Relaxed structures: Pm-3m YMg(100) on P-3m1 SiTe2(01-11)

8 cells of YMg(100) on 4 of SiTe2(01-11), with [010] along [2-1-10]; the film is strained by −0.4% and −0.9% in the plane and +0.9% along its normal. The learned potential PET-MAD placed the film on the substrate, for up to three pairs of terminations. DFT then relaxed up to 6 Å on each side of the interface, with the rest of the substrate held and the rest of the film rigid, and the same atoms of each slab alone.

The interface (32 Mg, 16 Si, 32 Te and 32 Y atoms), relaxed in r2SCAN+rVV10:
112
Lattice="-7.5718 0 0 0 -15.0671 0 0 0 38.4" pbc="T T F"
Te -4.447 -8.919 6.621
Te -0.661 -8.919 6.621
Te -6.34 -1.386 6.621
Te -2.554 -1.386 6.621
Te -7.015 -12.605 7.562
Te -3.229 -12.605 7.562
Te -5.122 -5.072 7.562
Te -1.336 -5.072 7.562
Si -6.336 -10.189 7.711
Si -2.55 -10.189 7.711
Si -4.443 -2.655 7.711
Si -0.657 -2.655 7.711
Te -5.742 -10.138 10.178
Te -1.956 -10.138 10.178
Te -3.849 -2.604 10.178
Te -0.063 -2.604 10.178
Si -7.448 -12.24 10.3
Si -3.662 -12.24 10.3
Si -5.555 -4.706 10.3
Si -1.769 -4.706 10.3
Te -5.609 -14.11 10.541
Te -1.823 -14.11 10.541
Te -7.502 -6.576 10.541
Te -3.716 -6.576 10.541
Si -5.559 -13.55 13.132
Si -1.773 -13.55 13.132
Si -7.463 -6.18 13.114
Si -3.678 -6.18 13.114
Te -7.461 -11.805 13.243
Te -3.675 -11.805 13.243
Te -5.577 -4.377 13.216
Te -1.791 -4.376 13.216
Te -5.577 -8.401 13.51
Te -1.791 -8.401 13.51
Te -7.457 -1.222 13.494
Te -3.671 -1.222 13.494
Si -5.566 -0.104 14.843
Si -1.78 -0.104 14.843
Si -5.58 -7.981 15.888
Si -1.793 -7.981 15.888
Te -7.475 -5.98 16.761
Te -3.689 -5.98 16.762
Te -7.473 -13.331 17.042
Te -3.687 -13.331 17.042
Te -7.475 -2.316 17.038
Te -3.689 -2.316 17.038
Te -7.476 -9.732 17.163
Te -3.69 -9.732 17.164
Y -5.581 -0.289 18.043
Y -1.795 -0.289 18.043
Y -5.583 -4.168 18.359
Y -1.796 -4.168 18.359
Y -5.581 -11.608 18.551
Y -1.795 -11.608 18.551
Y -5.583 -7.782 18.576
Y -1.797 -7.782 18.576
Mg -7.476 -2.138 20.194
Mg -3.69 -2.138 20.194
Mg -7.476 -13.606 20.284
Mg -3.69 -13.606 20.284
Mg -7.476 -9.703 20.453
Mg -3.691 -9.703 20.453
Mg -7.476 -5.928 20.486
Mg -3.69 -5.928 20.486
Y -5.584 -11.646 22.195
Y -1.798 -11.646 22.195
Y -5.583 -4.018 22.181
Y -1.797 -4.018 22.181
Y -5.583 -0.332 22.163
Y -1.797 -0.332 22.163
Y -5.584 -7.837 22.251
Y -1.798 -7.837 22.251
Mg -7.476 -13.491 24.109
Mg -3.691 -13.491 24.109
Mg -7.476 -9.724 24.109
Mg -3.691 -9.724 24.109
Mg -7.476 -5.957 24.109
Mg -3.691 -5.957 24.109
Mg -7.476 -2.191 24.109
Mg -3.691 -2.191 24.109
Y -5.583 -11.608 26.028
Y -1.798 -11.608 26.028
Y -5.583 -7.841 26.028
Y -1.798 -7.841 26.028
Y -5.583 -4.074 26.028
Y -1.798 -4.074 26.028
Y -5.583 -0.307 26.028
Y -1.798 -0.307 26.028
Mg -7.475 -13.491 27.92
Mg -3.689 -13.491 27.92
Mg -7.475 -9.725 27.92
Mg -3.689 -9.725 27.92
Mg -7.475 -5.958 27.92
Mg -3.689 -5.958 27.92
Mg -7.475 -2.191 27.92
Mg -3.689 -2.191 27.92
Y -5.585 -11.608 29.846
Y -1.8 -11.608 29.846
Y -5.585 -7.841 29.846
Y -1.8 -7.841 29.846
Y -5.585 -4.075 29.846
Y -1.8 -4.075 29.846
Y -5.585 -0.308 29.846
Y -1.8 -0.308 29.846
Mg -7.477 -13.491 31.809
Mg -3.691 -13.491 31.809
Mg -7.477 -9.725 31.809
Mg -3.691 -9.725 31.809
Mg -7.477 -5.958 31.809
Mg -3.691 -5.958 31.809
Mg -7.477 -2.191 31.809
Mg -3.691 -2.191 31.809

The strained slab of Pm-3m YMg(100) alone (32 Mg and 32 Y atoms), relaxed in r2SCAN+rVV10:
64
Lattice="-7.5718 0 0 0 -15.0671 0 0 0 26.88" pbc="T T F"
Y -5.591 -11.586 6.774
Y -1.805 -11.586 6.774
Y -5.591 -7.819 6.774
Y -1.805 -7.819 6.774
Y -5.591 -4.052 6.774
Y -1.805 -4.052 6.774
Y -5.591 -0.285 6.774
Y -1.805 -0.285 6.774
Mg -7.484 -13.47 8.593
Mg -3.698 -13.47 8.593
Mg -7.484 -9.703 8.593
Mg -3.698 -9.703 8.593
Mg -7.484 -5.936 8.593
Mg -3.698 -5.936 8.593
Mg -7.484 -2.169 8.593
Mg -3.698 -2.169 8.593
Y -5.59 -11.587 10.498
Y -1.804 -11.587 10.498
Y -5.59 -7.82 10.498
Y -1.804 -7.82 10.498
Y -5.59 -4.053 10.498
Y -1.804 -4.053 10.498
Y -5.59 -0.286 10.498
Y -1.804 -0.286 10.498
Mg -7.483 -13.471 12.424
Mg -3.697 -13.471 12.424
Mg -7.483 -9.704 12.424
Mg -3.697 -9.704 12.424
Mg -7.483 -5.937 12.424
Mg -3.697 -5.937 12.424
Mg -7.483 -2.17 12.424
Mg -3.697 -2.17 12.424
Y -5.59 -11.587 14.342
Y -1.804 -11.587 14.342
Y -5.59 -7.821 14.342
Y -1.804 -7.821 14.342
Y -5.59 -4.054 14.342
Y -1.804 -4.054 14.342
Y -5.59 -0.287 14.342
Y -1.804 -0.287 14.342
Mg -7.481 -13.471 16.234
Mg -3.696 -13.471 16.234
Mg -7.481 -9.704 16.234
Mg -3.696 -9.704 16.234
Mg -7.481 -5.938 16.234
Mg -3.696 -5.938 16.234
Mg -7.481 -2.171 16.234
Mg -3.696 -2.171 16.234
Y -5.592 -11.588 18.161
Y -1.806 -11.588 18.161
Y -5.592 -7.821 18.161
Y -1.806 -7.821 18.161
Y -5.592 -4.054 18.161
Y -1.806 -4.054 18.161
Y -5.592 -0.287 18.161
Y -1.806 -0.287 18.161
Mg -7.483 -13.471 20.124
Mg -3.697 -13.471 20.124
Mg -7.483 -9.704 20.124
Mg -3.697 -9.704 20.124
Mg -7.483 -5.938 20.124
Mg -3.697 -5.938 20.124
Mg -7.483 -2.171 20.124
Mg -3.697 -2.171 20.124
